Relaxed point defects in Cd3BeSe4 (P-43m)

Each is one defect in a periodic cell, named by the atoms that it adds and removes. Nearby atoms may have rearranged, and its site needn't be the most stable one. Unless it was free, the lattice is the bulk crystal's, which may come from another functional.

Li in place of one Cd atom (Be12Cd35LiSe48, charge -1), relaxed in r2SCAN+rVV10:
96
Lattice="5.8545 11.709 5.8545 5.8545 5.8545 -11.709 -5.8545 11.709 -5.8545" pbc="T T T"
Be 0.009 17.57 -17.55
Se 1.176 18.927 -16.207
Cd 2.846 17.634 -14.689
Cd 2.914 11.72 -14.627
Cd -0.01 14.654 -14.637
Se 1.308 16.256 -13.021
Se 4.5 18.872 -13.016
Se 4.516 24.704 -13.024
Cd 2.844 20.542 -11.776
Be 5.829 11.689 -11.695
Cd 2.914 14.629 -11.716
Be -0.025 17.568 -11.722
Be 5.821 17.566 -11.715
Be 5.834 23.41 -11.708
Cd 2.991 8.832 -11.647
Se 1.311 13.002 -10.391
Se 7.153 13.021 -10.406
Se -1.317 16.246 -10.391
Se 4.527 16.253 -10.391
Se 1.301 18.872 -10.407
Se 7.138 18.878 -10.408
Se 4.516 22.097 -10.413
Se 7.147 24.727 -10.404
Se 4.66 10.345 -10.341
Cd 0.023 8.785 -8.778
Li 5.841 8.776 -8.782
Cd -2.936 11.724 -8.773
Cd 2.989 11.658 -8.831
Cd -0.009 14.617 -8.777
Cd 5.84 14.621 -8.78
Cd 2.911 17.582 -8.778
Cd 8.766 17.588 -8.779
Cd 5.84 20.505 -8.778
Cd 2.921 23.429 -8.791
Cd 2.992 5.931 -8.736
Cd 8.694 11.656 -8.734
Se 4.664 7.217 -7.212
Se 7.03 10.345 -7.225
Se 1.332 10.405 -7.166
Se 4.534 13.016 -7.153
Se 1.294 16.256 -7.161
Se 7.155 16.253 -7.169
Se 4.545 18.874 -7.153
Se 10.389 18.869 -7.16
Se 1.301 22.109 -7.171
Se 7.169 22.097 -7.152
Se 4.544 24.724 -7.162
Se -1.327 13.023 -7.141
Be 0.001 5.852 -5.852
Cd 2.987 8.736 -5.921
Cd -2.935 8.79 -5.85
Be -0.003 11.698 -5.861
Be 5.863 11.687 -5.867
Cd 2.921 14.635 -5.86
Cd 8.776 14.633 -5.852
Cd 2.915 20.491 -5.851
Be 5.855 23.41 -5.851
Cd -3.009 14.586 -5.799
Be -0.032 17.548 -5.847
Be 5.862 17.565 -5.844
Se 1.309 7.182 -4.567
Se -1.333 10.421 -4.539
Se 4.525 10.406 -4.543
Se 1.288 13.029 -4.545
Se 7.15 13.023 -4.545
Se -1.364 16.256 -4.544
Se 4.534 16.264 -4.537
Se 10.382 16.256 -4.549
Se 1.284 18.871 -4.549
Se 7.183 18.877 -4.548
Se 4.535 22.108 -4.537
Cd -0.008 2.929 -2.908
Cd 2.914 5.864 -2.94
Cd -0.014 8.788 -2.945
Cd 5.841 8.78 -2.946
Cd 2.914 11.719 -2.933
Cd -0.055 14.635 -2.93
Cd 5.861 14.651 -2.92
Cd 2.914 17.58 -2.922
Cd -0.031 20.481 -2.918
Se 1.309 4.553 -1.314
Se -1.31 7.167 -1.313
Se 4.536 7.168 -1.31
Se 1.291 10.411 -1.315
Se 4.54 13.024 -1.306
Se 1.291 16.252 -1.319
Se 7.174 16.278 -1.322
Se 4.544 18.878 -1.306
Se 1.3 22.102 -1.32
Cd 2.908 8.784 -0.002
Be 5.847 11.704 0.001
Cd 2.914 14.643 -0.001
Cd 8.777 14.646 -0.008
Se 4.527 10.405 1.31
Se 7.153 13.025 1.304
Se 4.535 16.257 1.314

N in place of one Se atom (Be6Cd18NSe23, charge +1), loosely relaxed in r2SCAN+rVV10:
48
Lattice="-5.8545 -5.8545 5.8545 -5.8545 5.8545 5.8545 -5.8545 0 -11.709" pbc="T T T"
Se -7.207 -1.257 -10.342
Cd -8.867 -0.107 -8.67
Se -7.189 1.301 -7.188
Se -10.418 -1.424 -7.033
Cd -9.058 -3.387 -5.842
Be -5.896 -0.059 -5.849
Be -11.651 0.007 -5.806
Cd -8.685 2.934 -5.722
Be -11.794 -5.619 -5.616
Se -7.305 -1.478 -4.7
Se -13.025 -1.322 -4.523
Se -10.385 1.348 -4.508
Se -4.588 1.259 -4.532
Cd -5.962 -2.938 -2.958
Cd -8.67 -0.018 -3.022
Cd -2.976 0.005 -2.855
Cd -14.581 0.149 -2.949
Cd -11.69 3.005 -2.91
Cd -11.956 -2.557 -2.534
Se -10.363 4.683 -1.408
Se -4.615 -1.35 -1.333
Se -12.901 1.339 -1.296
Se -7.171 1.326 -1.304
Se -10.217 -1.238 -1.237
Se -15.965 -0.819 -0.819
Cd -8.787 3.034 -0.089
Cd -8.734 -3.07 -0.002
Be -5.887 -0.04 -0.018
Be -11.582 0.055 0.031
N -16.08 0.579 0.581
Se -12.876 -1.272 1.339
Se -7.202 -1.333 1.31
Se -4.515 1.22 1.305
Se -10.318 1.413 1.323
Se -7.172 4.62 1.337
Cd -14.904 0.013 2.463
Cd -6.145 2.679 2.656
Cd -5.892 -2.904 2.937
Cd -8.775 0.019 2.938
Cd -11.656 -2.941 2.974
Se -13.15 1.196 4.371
Se -7.196 -4.499 4.585
Se -10.383 -1.277 4.567
Se -7.145 1.345 4.619
Be -11.746 0.041 5.774
Cd -8.828 -2.919 5.865
Cd -8.814 2.993 5.875
Se -10.433 1.34 7.152

N in place of one Se atom (Be6Cd18NSe23, charge +3), loosely relaxed in r2SCAN+rVV10:
48
Lattice="-5.8545 -5.8545 5.8545 -5.8545 5.8545 5.8545 -5.8545 0 -11.709" pbc="T T T"
Se -7.218 -1.253 -10.337
Se -7.188 1.283 -7.198
Se -10.431 -1.459 -7.023
Be -5.861 -0.038 -5.884
Cd -9.013 -3.305 -5.757
Be -11.668 -0.006 -5.84
Cd -8.605 2.884 -5.665
Be -11.84 -5.617 -5.601
Se -7.274 -1.449 -4.704
Se -10.398 1.359 -4.553
Se -13.021 -1.32 -4.54
Se -4.58 1.257 -4.545
Cd -5.92 -2.938 -2.974
Cd -8.683 0.001 -3.023
Cd -14.53 0.194 -3.01
Cd -2.979 -0.019 -2.854
Cd -5.799 2.898 -2.892
Cd -11.702 2.999 -2.928
Cd -11.967 -2.578 -2.558
Se -10.363 4.678 -1.438
Se -4.606 -1.375 -1.315
Se -10.245 -1.218 -1.253
Se -7.164 1.306 -1.317
Se -12.937 1.355 -1.269
Se -15.931 -0.762 -0.736
Cd -8.765 3.03 -0.119
Cd -8.752 -3.038 0.01
Be -5.884 -0.056 -0.017
Be -11.566 0.078 0.024
N -16.088 0.571 0.576
Se -7.194 -1.343 1.311
Se -12.884 -1.225 1.339
Se -4.529 1.203 1.303
Se -10.313 1.421 1.297
Se -7.18 4.615 1.334
Cd -14.839 0.097 2.552
Cd -6.173 2.653 2.636
Cd -5.929 -2.936 2.95
Cd -8.794 -0.001 2.921
Cd -3.047 -0.114 3.038
Se -13.139 1.223 4.384
Se -7.218 -4.508 4.611
Se -10.401 -1.287 4.552
Se -7.161 1.32 4.606
Be -11.75 -0.005 5.779
Cd -8.867 -2.922 5.873
Cd -8.801 2.965 5.872
Se -10.45 1.315 7.167

N in place of one Se atom (Be6Cd18NSe23, charge +2, atomic moments summing to 0.7 μB), loosely relaxed in r2SCAN+rVV10:
48
Lattice="-5.8545 -5.8545 5.8545 -5.8545 5.8545 5.8545 -5.8545 0 -11.709" pbc="T T T"
Se -7.181 1.281 -7.208
Se -10.421 -1.455 -7.026
Be -5.875 -0.051 -5.872
Cd -9.006 -3.334 -5.795
Be -11.66 -0.008 -5.832
Cd -8.624 2.879 -5.694
Be -11.835 -5.633 -5.617
Se -7.281 -1.465 -4.701
Se -4.587 1.26 -4.546
Se -10.393 1.35 -4.542
Cd -5.932 -2.936 -2.967
Cd -8.671 -0.009 -3.027
Cd -14.531 0.162 -3.003
Cd -2.993 -0.012 -2.859
Cd -5.804 2.904 -2.891
Cd -11.701 2.995 -2.928
Cd -11.956 -2.574 -2.554
Se -10.367 4.676 -1.439
Se -4.61 -1.369 -1.318
Se -10.226 -1.236 -1.254
Se -12.919 1.335 -1.288
Se -7.166 1.313 -1.314
Se -15.951 -0.789 -0.77
Cd -8.779 3.025 -0.111
Cd -8.741 -3.055 0.003
Be -5.892 -0.056 -0.016
Be -11.566 0.059 0.018
N -16.088 0.566 0.566
Se -12.885 -1.255 1.322
Se -7.201 -1.345 1.312
Se -4.528 1.204 1.305
Se -10.318 1.411 1.305
Se -7.188 4.614 1.331
Se -1.366 -1.266 1.367
Cd -14.836 0.06 2.532
Cd -6.176 2.659 2.635
Cd -5.915 -2.924 2.944
Cd -8.783 0.005 2.928
Cd -3.035 -0.119 3.032
Se -13.134 1.215 4.378
Se -7.212 -4.513 4.59
Se -10.397 -1.285 4.554
Se -7.153 1.329 4.609
Be -11.751 0.01 5.78
Cd -8.859 -2.935 5.857
Cd -8.816 2.963 5.874
Se -7.163 -1.343 7.159
Se -10.446 1.313 7.171

N in place of one Se atom (Be12Cd36NSe47, charge -1), loosely relaxed in r2SCAN+rVV10:
96
Lattice="5.8545 11.709 5.8545 5.8545 5.8545 -11.709 -5.8545 11.709 -5.8545" pbc="T T T"
Be 0.334 17.883 -17.214
N 1.262 18.82 -16.291
Cd 2.62 17.748 -14.936
Cd -0.014 14.647 -14.619
Cd 2.928 23.375 -14.63
Se 1.337 16.297 -13.064
Se 4.443 18.788 -13.116
Se 4.548 13.001 -13.011
Cd 2.912 20.473 -11.792
Cd 2.948 8.79 -11.73
Be 5.856 11.67 -11.699
Cd 2.915 14.652 -11.74
Be 0.001 17.548 -11.727
Be 5.807 17.567 -11.749
Be 5.847 23.399 -11.711
Se 4.59 10.342 -10.369
Se 1.304 13.017 -10.393
Se 7.161 13.01 -10.397
Se -1.315 16.25 -10.396
Se 4.534 16.253 -10.394
Se 1.305 18.869 -10.407
Se 7.151 18.855 -10.407
Se 4.519 22.079 -10.424
Se 7.152 24.724 -10.406
Cd 6.037 8.465 -9.085
Cd 2.947 5.842 -8.767
Cd -2.92 11.696 -8.759
Cd 2.952 11.678 -8.795
Cd 5.875 14.644 -8.783
Cd 2.908 17.565 -8.776
Cd -0.008 20.469 -8.78
Cd 5.839 20.482 -8.795
Cd 2.924 23.415 -8.798
Cd 8.773 23.427 -8.786
Cd -0.041 14.615 -8.746
Cd 8.829 17.623 -8.727
Se 7.098 10.293 -7.285
Se 4.6 7.177 -7.203
Se 1.304 10.396 -7.163
Se 4.557 13.011 -7.172
Se 7.185 16.264 -7.156
Se 4.542 18.863 -7.154
Se 1.307 22.102 -7.167
Se 7.153 22.102 -7.172
Se 4.544 24.708 -7.16
Se -1.358 13.031 -7.104
Se 1.294 16.25 -7.148
Se 10.475 18.883 -7.083
Cd -2.919 8.792 -5.868
Cd 2.954 8.762 -5.888
Be 5.883 11.653 -5.912
Cd 2.924 14.615 -5.858
Cd 2.924 26.334 -5.85
Be -0.027 11.695 -5.848
Cd 8.862 14.696 -5.826
Be -0.066 17.507 -5.819
Be 5.861 17.556 -5.844
Cd 2.893 20.456 -5.84
Be 5.851 23.4 -5.846
Cd -3.241 14.316 -5.665
Se 4.555 10.393 -4.553
Se 7.192 13.009 -4.602
Se -1.438 16.147 -4.604
Se 1.31 7.162 -4.543
Se -1.364 10.442 -4.514
Se 1.296 13.015 -4.545
Se 4.538 16.246 -4.541
Se 10.477 16.326 -4.515
Se 1.246 18.863 -4.513
Se 7.173 18.87 -4.544
Se 4.529 22.09 -4.547
Cd 5.867 14.603 -2.955
Cd -0.025 2.933 -2.9
Cd 2.906 5.823 -2.893
Cd -0.038 8.798 -2.936
Cd 2.925 11.711 -2.942
Cd -0.086 14.619 -2.937
Cd 2.906 17.561 -2.927
Cd 5.853 20.48 -2.926
Cd 0.024 20.552 -2.844
Se 1.332 4.487 -1.256
Se 4.532 7.157 -1.291
Se 1.306 10.399 -1.316
Se 4.551 13.009 -1.31
Se 1.28 16.226 -1.332
Se 7.157 16.237 -1.319
Se -1.31 18.864 -1.308
Se 4.544 18.854 -1.306
Se 1.332 22.183 -1.229
Cd 2.919 8.791 0.023
Be 5.857 11.7 0.012
Cd 2.91 14.627 -0.011
Be 5.856 17.546 0.003
Se 4.545 10.41 1.337
Se 7.158 13.016 1.321
Se 4.533 16.246 1.305

N in place of one Se atom (Be12Cd36NSe47, atomic moments summing to 0.7 μB), loosely relaxed in r2SCAN+rVV10:
96
Lattice="5.8545 11.709 5.8545 5.8545 5.8545 -11.709 -5.8545 11.709 -5.8545" pbc="T T T"
Be 0.342 17.887 -17.21
N 1.272 18.816 -16.282
Cd 2.629 17.737 -14.928
Cd 2.924 11.712 -14.634
Cd -0.009 14.645 -14.617
Cd 2.93 23.383 -14.629
Se 1.34 16.291 -13.059
Se 4.442 18.783 -13.115
Se 4.55 12.998 -13.008
Se 4.544 24.719 -13.016
Cd 2.919 20.476 -11.786
Cd 2.954 8.796 -11.731
Be -0.003 11.698 -11.697
Be 5.863 11.678 -11.693
Cd -2.928 14.632 -11.702
Cd 2.922 14.651 -11.732
Be 0.006 17.555 -11.728
Be 5.813 17.567 -11.744
Be 5.848 23.401 -11.708
Se 4.599 10.341 -10.366
Se 1.307 13.017 -10.384
Se 7.167 13.016 -10.39
Se -1.311 16.253 -10.395
Se 4.539 16.253 -10.39
Se 1.31 18.869 -10.404
Se 7.156 18.856 -10.403
Se 4.523 22.079 -10.421
Se 7.156 24.72 -10.4
Cd 6.049 8.478 -9.078
Cd 2.947 5.843 -8.766
Cd -0.001 8.777 -8.775
Cd -2.919 11.696 -8.758
Cd 2.956 11.679 -8.791
Cd 5.882 14.654 -8.776
Cd 2.91 17.562 -8.771
Cd -0.005 20.47 -8.777
Cd 5.843 20.482 -8.792
Cd 2.922 23.41 -8.798
Cd -0.038 14.623 -8.742
Cd 8.832 17.627 -8.725
Se 7.107 10.293 -7.282
Se 4.602 7.179 -7.21
Se 1.304 10.4 -7.158
Se 4.561 13.012 -7.176
Se 4.543 18.861 -7.153
Se 1.308 22.101 -7.161
Se 7.153 22.102 -7.165
Se 4.54 24.709 -7.161
Se -1.366 13.032 -7.1
Se 1.291 16.25 -7.136
Se 7.193 16.271 -7.15
Se 10.481 18.88 -7.078
Cd -2.918 8.79 -5.862
Cd 2.957 8.771 -5.883
Be 5.889 11.661 -5.913
Cd 2.926 14.617 -5.853
Be 0.006 5.843 -5.849
Be -0.028 11.702 -5.841
Cd 8.866 14.703 -5.829
Be -0.067 17.515 -5.811
Be 5.865 17.561 -5.839
Cd 2.895 20.454 -5.84
Cd -3.232 14.331 -5.652
Se 4.566 10.395 -4.554
Se 7.201 13.012 -4.601
Se -1.433 16.145 -4.592
Se 1.319 7.161 -4.538
Se -1.359 10.435 -4.512
Se 1.3 13.014 -4.538
Se 4.543 16.246 -4.541
Se 10.488 16.328 -4.514
Se 1.247 18.866 -4.502
Se 7.181 18.875 -4.538
Se 4.528 22.09 -4.543
Cd 5.865 14.6 -2.954
Cd -0.028 2.941 -2.893
Cd 2.91 5.822 -2.887
Cd -0.031 8.799 -2.928
Cd 2.93 11.709 -2.938
Cd -0.08 14.621 -2.926
Cd 2.906 17.556 -2.927
Cd 0.02 20.558 -2.84
Se 4.528 7.158 -1.286
Se 1.311 10.4 -1.312
Se 4.553 13.008 -1.309
Se 1.282 16.227 -1.326
Se 7.159 16.236 -1.32
Se 4.543 18.854 -1.307
Se 1.334 4.485 -1.246
Se 1.333 22.183 -1.218
Cd 2.926 8.801 0.031
Be 5.863 11.707 0.014
Cd 2.913 14.628 -0.008
Se 4.552 10.417 1.343
Se 7.162 13.02 1.333
Se 4.538 16.247 1.306

Sn in place of one Se atom (Be6Cd18Se23Sn, charge -2), loosely relaxed in r2SCAN+rVV10:
48
Lattice="-5.8545 -5.8545 5.8545 -5.8545 5.8545 5.8545 -5.8545 0 -11.709" pbc="T T T"
Cd -8.701 0.061 -8.791
Se -7.161 1.36 -7.13
Be -5.861 0.022 -5.868
Cd -8.749 2.967 -5.816
Cd -8.84 -2.902 -5.742
Sn -10.488 -4.631 -4.644
Se -4.529 1.335 -4.583
Se -10.411 1.353 -4.558
Se -7.137 -1.249 -4.54
Cd -11.554 -2.9 -2.98
Cd -8.822 -0.007 -2.963
Cd -2.978 -0.027 -2.995
Cd -5.938 -2.941 -2.937
Cd -11.678 2.974 -2.917
Cd -14.607 0.059 -2.813
Se -4.573 -1.337 -1.34
Se -10.381 -1.249 -1.26
Se -7.169 1.3 -1.327
Se -12.939 1.36 -1.285
Se -10.382 4.533 -1.25
Cd -8.758 -2.919 -0.045
Be -11.699 0.013 0.029
Be -5.85 -0.01 -0.029
Cd -8.812 2.881 -0.001
Se -4.487 1.281 1.227
Se -7.143 -1.312 1.316
Se -7.175 4.488 1.304
Se -12.959 -1.318 1.356
Se -10.403 1.305 1.371
Cd -5.816 2.837 2.84
Cd -11.677 -2.937 2.934
Cd -8.791 -0.042 2.936
Cd -14.667 0.139 2.916
Cd -5.825 -2.889 3.017
Se -7.238 -4.594 4.456
Se -4.539 -1.17 4.504
Se -7.213 1.35 4.501
Se -4.565 4.437 4.458
Se -10.374 -1.338 4.592
Se -12.963 1.273 4.612
Be -5.978 5.69 5.725
Be -5.891 0.061 5.825
Cd -8.663 -2.906 5.892
Be -11.695 -0.025 5.911
Cd -8.89 2.85 5.87
Se -7.259 4.444 7.125
Se -7.188 -1.183 7.186
Se -10.44 1.278 7.258

Sn in place of one Se atom (Be6Cd18Se23Sn, charge +2), relaxed in r2SCAN+rVV10:
48
Lattice="-5.8545 -5.8545 5.8545 -5.8545 5.8545 5.8545 -5.8545 0 -11.709" pbc="T T T"
Se -7.158 1.317 -7.262
Se -10.247 -1.539 -6.945
Be -5.746 0.002 -5.957
Be -11.572 -0.083 -5.826
Cd -8.798 2.892 -5.722
Cd -8.83 -3.293 -5.334
Se -7.059 -1.353 -4.68
Se -4.578 1.385 -4.606
Se -12.919 -1.466 -4.489
Se -10.362 1.251 -4.469
Se -12.991 4.465 -4.547
Sn -11.737 -4.313 -4.342
Cd -3.012 -0.029 -3.082
Cd -8.54 0.007 -3.027
Cd -5.803 -2.825 -2.874
Cd -14.594 0.069 -2.928
Cd -11.607 2.906 -2.821
Cd -12.126 -2.152 -2.037
Se -10.254 4.759 -1.554
Se -4.435 -1.274 -1.273
Se -7.076 1.349 -1.306
Se -13.003 1.328 -1.247
Se -10.078 -1.074 -1.115
Cd -8.757 3.04 -0.147
Cd -8.632 -3.007 0.03
Be -5.808 -0.005 0.004
Be -11.574 0.137 0.087
Se -7.069 -1.328 1.34
Se -13.011 -1.218 1.268
Se -10.3 1.487 1.344
Se -7.125 4.544 1.296
Se -4.487 1.242 1.35
Cd -14.679 0.497 2.568
Cd -5.715 -2.894 2.933
Cd -11.717 -2.842 2.912
Cd -8.713 0.046 2.86
Cd -5.878 2.845 2.873
Cd -3.028 -0.156 2.997
Se -7.129 -4.58 4.504
Se -10.318 -1.276 4.501
Se -12.951 1.287 4.477
Se -4.497 4.469 4.496
Se -7.057 1.211 4.584
Be -6.282 5.299 5.335
Cd -8.87 -2.963 5.833
Be -11.679 -0.022 5.813
Cd -8.776 2.792 5.781
Se -10.369 1.269 7.168

Sn in place of one Se atom (Be6Cd18Se23Sn, charge +4), relaxed in r2SCAN+rVV10:
48
Lattice="-5.8545 -5.8545 5.8545 -5.8545 5.8545 5.8545 -5.8545 0 -11.709" pbc="T T T"
Se -7.165 -1.298 -10.355
Sn -5.401 0.491 -9.276
Se -7.166 1.281 -7.283
Cd -8.47 -2.634 -6.088
Be -5.8 0.076 -5.82
Cd -8.92 3.003 -5.782
Se -10.33 1.217 -4.589
Se -4.498 1.357 -4.617
Se -7.044 -1.217 -4.523
Cd -2.96 0.013 -2.994
Cd -11.706 2.675 -2.974
Cd -5.753 -2.835 -2.902
Cd -8.698 0.036 -2.918
Cd -12.015 -2.349 -2.535
Se -10.438 4.572 -1.457
Se -7.077 1.327 -1.362
Se -4.478 -1.242 -1.275
Se -13.071 1.248 -1.274
Se -10.261 -1.163 -1.189
Be -5.853 0.009 0.003
Cd -8.705 -2.885 0.057
Be -11.631 0.099 0.057
Cd -8.641 2.811 0.061
Se -12.977 -1.352 1.217
Se -7.14 -1.249 1.333
Se -4.585 1.344 1.287
Se -10.38 1.397 1.338
Se -7.187 4.588 1.261
Cd -11.606 -2.928 2.898
Cd -5.899 -2.947 2.861
Cd -8.755 0.036 2.932
Cd -3.213 -0.032 2.936
Cd -5.911 2.942 2.856
Cd -14.04 -0.36 3.3
Se -7.213 -4.517 4.52
Se -10.392 -1.262 4.508
Se -4.625 -1.431 4.606
Se -7.109 1.334 4.556
Se -12.883 1.439 4.618
Be -6.309 5.46 5.356
Cd -8.931 2.758 5.697
Cd -8.877 -2.937 5.811
Be -11.661 0.009 5.866
Be -5.861 -0.003 5.856
Se -7.197 -1.345 7.098
Se -10.414 1.288 7.204
Cd -8.785 0.014 8.711
Se -10.421 -1.288 10.344

Sn in place of one Se atom (Be6Cd18Se23Sn, charge +3, atomic moments summing to 0.5 μB), relaxed in r2SCAN+rVV10:
48
Lattice="-5.8545 -5.8545 5.8545 -5.8545 5.8545 5.8545 -5.8545 0 -11.709" pbc="T T T"
Se -10.344 4.461 -7.174
Se -7.265 1.245 -7.086
Cd -8.687 -2.84 -5.919
Be -11.627 0.013 -5.912
Be -5.835 0.02 -5.817
Cd -8.854 2.857 -5.693
Sn -11.288 -3.853 -4.945
Se -12.871 -1.482 -4.617
Se -4.577 1.376 -4.563
Se -7.107 -1.322 -4.527
Se -10.419 1.214 -4.47
Se -12.992 4.48 -4.532
Cd -3.055 -0.095 -3.071
Cd -5.779 -2.871 -2.874
Cd -14.569 -0.025 -2.89
Cd -8.674 0.015 -2.93
Cd -11.656 2.875 -2.896
Cd -12.027 -2.583 -2.279
Se -4.475 -1.264 -1.255
Se -13.007 1.292 -1.277
Se -7.153 1.358 -1.29
Se -10.421 4.593 -1.34
Se -10.282 -1.155 -1.177
Be -5.859 0.026 -0.015
Cd -8.793 2.952 0.014
Cd -8.755 -2.908 0.064
Be -11.657 0.096 0.102
Se -13.065 -1.265 1.287
Se -7.125 -1.289 1.312
Se -4.549 1.311 1.292
Se -7.132 4.563 1.335
Se -10.364 1.37 1.384
Cd -5.728 -2.901 2.788
Cd -2.901 0.053 2.825
Cd -11.732 -2.893 2.93
Cd -8.726 0.015 2.92
Cd -5.875 2.87 2.901
Cd -14.3 -0.209 3.271
Se -10.396 -1.261 4.502
Se -4.5 -1.274 4.46
Se -7.029 -4.522 4.589
Se -7.126 1.288 4.571
Se -12.901 1.411 4.664
Be -6.238 5.312 5.425
Cd -8.923 -2.921 5.809
Cd -8.78 2.865 5.834
Be -11.648 0.002 5.896
Se -10.283 1.224 7.197

Sn in place of one Se atom (Be12Cd36Se47Sn, atomic moments summing to 1.1 μB), relaxed in r2SCAN+rVV10:
96
Lattice="5.8545 11.709 5.8545 5.8545 5.8545 -11.709 -5.8545 11.709 -5.8545" pbc="T T T"
Sn 1.169 18.766 -16.369
Cd 2.936 11.733 -14.62
Cd 0.006 14.669 -14.638
Se 4.562 13.027 -12.998
Se 1.332 16.303 -13.046
Se 4.558 24.728 -13
Cd 2.943 8.772 -11.694
Be 0.017 11.725 -11.687
Cd 2.921 14.659 -11.729
Be 0.013 17.57 -11.708
Be 5.877 17.561 -11.682
Cd 2.954 20.524 -11.661
Be 5.873 23.436 -11.684
Se 4.572 10.382 -10.377
Se 1.323 13.039 -10.389
Se 7.163 13.016 -10.397
Se -1.302 16.268 -10.391
Se 4.544 16.261 -10.401
Se 1.315 18.891 -10.401
Se 7.145 18.913 -10.413
Se 4.566 22.146 -10.358
Se 7.176 24.749 -10.38
Cd 2.938 5.878 -8.789
Cd 0.006 8.793 -8.773
Cd -2.946 11.731 -8.754
Cd 2.937 11.717 -8.781
Cd -0.014 14.635 -8.771
Cd 5.831 14.627 -8.783
Cd 8.711 17.542 -8.85
Cd 2.942 17.589 -8.783
Cd 5.977 8.879 -8.673
Cd 5.872 20.516 -8.749
Cd 2.943 23.454 -8.745
Se 4.574 7.178 -7.173
Se 1.318 10.413 -7.157
Se 7.143 16.242 -7.172
Se 1.328 16.254 -7.184
Se 10.307 18.839 -7.243
Se -1.292 18.867 -7.164
Se 4.563 18.881 -7.155
Se 1.32 22.119 -7.157
Se 7.211 10.493 -7.062
Se -1.32 13.032 -7.13
Se 4.542 13.014 -7.141
Se 7.187 22.127 -7.134
Se 4.573 24.754 -7.139
Be 11.497 17.373 -6.028
Cd 2.93 8.778 -5.861
Cd 8.685 14.55 -5.872
Be 0.053 17.581 -5.879
Cd 2.97 20.53 -5.852
Cd 2.93 2.937 -5.84
Be 0.012 5.868 -5.826
Cd -2.937 8.813 -5.845
Be 0.002 11.714 -5.844
Be 5.822 11.725 -5.793
Cd 2.933 14.65 -5.845
Be 5.859 17.556 -5.849
Cd -2.829 14.709 -5.704
Se 10.29 16.163 -4.572
Se 1.37 18.868 -4.589
Se 1.318 7.178 -4.524
Se -1.33 10.44 -4.527
Se 4.518 10.396 -4.521
Se 1.307 13.035 -4.538
Se 7.108 13.009 -4.473
Se -1.215 16.342 -4.498
Se 4.547 16.265 -4.529
Se 7.156 18.88 -4.542
Se 4.556 22.145 -4.517
Cd -0.017 20.416 -3.003
Cd 0.011 2.913 -2.896
Cd 2.926 5.85 -2.91
Cd -0.017 8.8 -2.927
Cd 5.86 8.793 -2.917
Cd 2.922 11.735 -2.908
Cd -2.837 11.888 -2.855
Cd 0.049 14.672 -2.9
Cd 5.848 14.677 -2.875
Cd 2.957 17.603 -2.908
Se 1.269 22.032 -1.39
Se 1.334 4.519 -1.271
Se 1.305 10.407 -1.305
Se 4.547 13.025 -1.285
Se 1.346 16.293 -1.282
Se 7.181 16.289 -1.286
Se 4.564 18.899 -1.273
Se -1.225 13.087 -1.225
Be 0.009 5.842 0.009
Cd 2.924 8.771 -0.019
Be 5.855 11.702 0.011
Cd 2.953 14.663 0.024
Se 4.534 10.385 1.295
Se 7.161 13.024 1.31
Se 4.568 16.268 1.345
Cd 2.937 5.882 2.937

Sn in place of one Se atom (Be12Cd36Se47Sn, charge -1, atomic moments summing to 0.6 μB), relaxed in r2SCAN+rVV10:
96
Lattice="5.8545 11.709 5.8545 5.8545 5.8545 -11.709 -5.8545 11.709 -5.8545" pbc="T T T"
Cd 0.013 14.685 -14.651
Cd 2.823 17.849 -14.525
Se 1.304 16.26 -12.988
Se 4.612 18.917 -12.946
Cd 2.992 8.794 -11.675
Be 0.025 11.707 -11.711
Cd 2.939 14.637 -11.74
Be -0.023 17.518 -11.671
Cd 2.947 20.523 -11.675
Se 1.368 12.984 -10.423
Se -1.322 16.233 -10.354
Se 4.553 16.243 -10.404
Se 1.311 18.872 -10.41
Se 4.567 22.145 -10.367
Se 4.663 10.319 -10.334
Cd 2.947 5.872 -8.798
Cd 0.004 8.787 -8.787
Cd 2.974 11.653 -8.812
Cd 0.072 14.618 -8.826
Cd 5.836 14.6 -8.785
Cd 2.953 17.584 -8.802
Cd 0.015 20.496 -8.787
Cd 5.886 20.512 -8.763
Cd 2.947 23.465 -8.759
Cd -2.933 11.743 -8.746
Cd 6.048 8.621 -8.604
Se 1.331 10.389 -7.169
Se -1.204 13.005 -7.228
Se 7.138 16.234 -7.183
Se 1.347 16.253 -7.199
Se -1.286 18.868 -7.188
Se 4.567 18.879 -7.169
Se 1.318 22.125 -7.17
Se 4.58 24.756 -7.153
Se 4.497 7.115 -7.075
Se 7.174 10.45 -7.088
Se 4.531 12.998 -7.15
Se 7.205 22.11 -7.147
Be 11.513 17.405 -6.024
Be 0.002 11.691 -5.866
Cd 8.701 14.548 -5.888
Cd 2.93 14.637 -5.851
Be 0.056 17.575 -5.893
Be 5.865 17.558 -5.858
Cd 2.97 20.533 -5.869
Cd 2.926 2.932 -5.85
Be -0.013 5.868 -5.846
Cd 2.905 8.78 -5.832
Cd -2.925 8.86 -5.834
Be 5.827 11.708 -5.81
Cd -2.807 14.628 -5.829
Sn -4.629 12.996 -4.794
Se 1.306 13.019 -4.55
Se 10.29 16.162 -4.589
Se -1.23 16.315 -4.574
Se 1.367 18.873 -4.605
Se 7.171 18.883 -4.557
Se 1.255 7.201 -4.539
Se 4.518 10.394 -4.52
Se -1.383 10.519 -4.495
Se 7.11 13.008 -4.495
Se 4.543 16.267 -4.54
Se 4.556 22.137 -4.534
Cd 2.902 5.899 -2.953
Cd -2.934 17.512 -2.955
Cd -0.025 20.41 -3.006
Cd 0.034 2.942 -2.882
Cd -2.922 5.881 -2.93
Cd -0.08 8.832 -2.949
Cd 2.908 11.725 -2.909
Cd -0.002 14.655 -2.942
Cd 5.848 14.674 -2.892
Cd 2.941 17.603 -2.915
Se 1.26 22.031 -1.408
Se 1.352 4.585 -1.322
Se -1.293 7.157 -1.302
Se 1.298 10.386 -1.314
Se 4.543 13.022 -1.297
Se 1.319 16.276 -1.315
Se 7.172 16.284 -1.296
Se -1.321 18.841 -1.329
Se 4.539 18.911 -1.287
Be 0.011 5.815 -0.004
Cd 2.921 8.748 -0.03
Be 0.018 11.694 0.014
Be 5.854 11.704 0.007
Cd 2.94 14.663 0.005
Be 0.014 17.581 0.003
Se 1.309 7.147 1.304
Se 4.527 10.378 1.278
Se 1.289 13.048 1.279
Se 7.157 13.023 1.312
Se 4.555 16.26 1.327
Se 1.32 18.903 1.304
Cd 2.856 11.686 2.85
Se 4.449 12.989 4.441
